Relaxed structures: Fd-3m HfW2(100) on Fd-3m ZrW2(100)

1 cell of HfW2(100) on 1 of ZrW2(100), with [01-1] along [011]; the film is strained by +0.6% and +0.6% in the plane and −0.5% along its normal. The learned potential PET-MAD placed the film on the substrate, for up to three pairs of terminations. DFT then relaxed up to 6 Å on each side of the interface, with the rest of the substrate held and the rest of the film rigid, and the same atoms of each slab alone.

The interface (7 Hf, 28 W and 7 Zr atoms), relaxed in r2SCAN+rVV10:
42
Lattice="5.3788 0 0 0 5.3788 0 0 0 38.4" pbc="T T F"
Zr 0.013 2.688 6.627
W 2.696 1.332 7.392
W 2.698 4.049 7.389
Zr 0.005 5.374 8.293
W 1.347 2.69 9.24
W 4.042 2.689 9.239
Zr 2.692 5.377 10.18
W 0.002 1.335 11.137
W 0.002 4.04 11.136
Zr 2.689 2.689 12.091
W 1.345 0 13.041
W 4.034 0 13.041
Zr 5.378 2.69 13.991
W 2.688 1.344 14.945
W 2.687 4.035 14.944
Zr 5.376 0.001 15.897
W 1.347 2.69 16.853
W 4.025 2.69 16.853
Zr 2.685 0.001 17.801
W 5.374 1.35 18.747
W 5.374 4.031 18.747
Hf 2.684 2.691 19.693
W 1.335 0.001 20.634
W 4.032 0.001 20.634
Hf 5.373 2.691 21.572
W 2.683 1.346 22.511
W 2.683 4.036 22.511
Hf 5.372 0.001 23.455
W 1.341 2.691 24.396
W 4.024 2.691 24.396
Hf 2.682 0.002 25.33
W 5.372 1.346 26.27
W 5.372 4.035 26.27
Hf 2.683 2.692 27.232
W 1.337 0.002 28.161
W 4.029 0.001 28.162
Hf 5.374 2.691 29.109
W 2.687 1.342 30.048
W 2.684 4.04 30.053
Hf 5.376 0.006 30.918
W 1.241 2.697 31.76
W 4.135 2.695 31.759

The strained slab of Fd-3m HfW2(100) alone (7 Hf and 14 W atoms), relaxed in r2SCAN+rVV10:
21
Lattice="5.3788 0 0 0 5.3788 0 0 0 25.6" pbc="T T F"
Hf 2.676 2.692 6.897
W 1.298 0.002 7.618
W 4.057 0.002 7.619
Hf 5.366 2.691 8.58
W 2.676 1.338 9.453
W 2.676 4.043 9.453
Hf 5.365 0.001 10.394
W 1.337 2.691 11.343
W 4.015 2.691 11.343
Hf 2.676 0.002 12.275
W 5.366 1.346 13.215
W 5.366 4.035 13.215
Hf 2.677 2.692 14.177
W 1.33 0.002 15.106
W 4.023 0.001 15.107
Hf 5.368 2.691 16.055
W 2.681 1.342 16.993
W 2.678 4.04 16.998
Hf 5.37 0.006 17.863
W 1.235 2.697 18.705
W 4.129 2.695 18.704

The interface (7 Hf, 28 W and 7 Zr atoms), relaxed in r2SCAN+rVV10:
42
Lattice="5.3788 0 0 0 5.3788 0 0 0 38.4" pbc="T T F"
W 2.693 1.26 6.647
W 2.692 4.116 6.645
Zr 0.003 0.001 7.474
W 1.346 2.691 8.357
W 4.044 2.688 8.355
Zr 2.694 5.377 9.312
W 0.002 1.34 10.255
W 0.002 4.033 10.255
Zr 2.69 2.687 11.204
W 1.345 0 12.17
W 4.034 0 12.17
Zr 0 2.689 13.121
W 2.688 1.348 14.07
W 2.688 4.032 14.069
Zr 5.377 0.001 15.022
W 1.344 2.69 15.977
W 4.03 2.691 15.977
Zr 2.687 0.002 16.931
W 5.375 1.35 17.879
W 5.375 4.034 17.88
Zr 2.686 2.692 18.829
W 1.334 0.003 19.782
W 4.036 0.002 19.782
Hf 5.374 2.692 20.72
W 2.684 1.347 21.66
W 2.684 4.038 21.66
Hf 5.373 0.003 22.603
W 1.34 2.693 23.543
W 4.027 2.693 23.543
Hf 2.683 0.004 24.483
W 5.373 1.348 25.419
W 5.373 4.038 25.419
Hf 2.683 2.693 26.359
W 1.336 0.005 27.301
W 4.032 0.004 27.301
Hf 5.374 2.694 28.255
W 2.687 1.35 29.174
W 2.686 4.039 29.177
Hf 5.377 0.006 30.104
W 1.336 2.698 31.026
W 4.046 2.7 31.025
Hf 2.687 0.016 31.743

The strained slab of Fd-3m HfW2(100) alone (7 Hf and 14 W atoms), relaxed in r2SCAN+rVV10:
21
Lattice="5.3788 0 0 0 5.3788 0 0 0 25.6" pbc="T T F"
W 1.241 0.007 6.899
W 4.117 0.005 6.9
Hf 5.369 2.695 7.731
W 2.679 1.355 8.602
W 2.679 4.034 8.601
Hf 5.368 0.005 9.585
W 1.332 2.694 10.504
W 4.025 2.694 10.505
Hf 2.678 0.004 11.448
W 5.368 1.349 12.383
W 5.368 4.038 12.383
Hf 2.678 2.694 13.323
W 1.331 0.005 14.265
W 4.027 0.005 14.264
Hf 5.368 2.695 15.219
W 2.682 1.351 16.137
W 2.681 4.04 16.141
Hf 5.372 0.006 17.068
W 1.33 2.699 17.989
W 4.04 2.701 17.989
Hf 2.681 0.017 18.707

The interface (7 Hf, 28 W and 7 Zr atoms), relaxed in r2SCAN+rVV10:
42
Lattice="5.3788 0 0 0 5.3788 0 0 0 38.4" pbc="T T F"
Zr 0.013 2.688 6.545
W 2.696 1.332 7.31
W 2.698 4.049 7.307
Zr 0.005 5.374 8.211
W 1.347 2.69 9.158
W 4.042 2.689 9.156
Zr 2.692 5.377 10.098
W 0.002 1.335 11.055
W 0.002 4.04 11.053
Zr 2.689 2.689 12.008
W 1.345 0 12.959
W 4.034 0 12.959
Zr 0 2.689 13.919
W 2.689 4.027 14.836
W 2.689 1.358 14.87
Zr 5.378 0.006 15.796
W 1.336 2.676 16.798
W 4.04 2.676 16.798
Zr 2.688 0.012 17.474
W 5.376 4.132 18.499
W 5.378 1.376 19.087
W 2.688 2.722 19.451
W 2.69 5.33 20.011
Hf 0 4.065 21.059
W 1.355 1.403 21.714
W 4.023 1.404 21.714
Hf 2.689 4.074 22.707
W 5.378 2.727 23.623
W 5.378 0.061 23.657
Hf 2.689 1.394 24.561
W 1.344 4.085 25.511
W 4.033 4.085 25.51
Hf -0.001 1.395 26.451
W 2.69 0.048 27.393
W 2.689 2.744 27.392
Hf 0 4.085 28.347
W 1.346 1.398 29.269
W 4.035 1.399 29.265
Hf 2.691 4.089 30.196
W 0.004 0.047 31.117
W 0.006 2.757 31.117
Hf 2.701 1.399 31.834
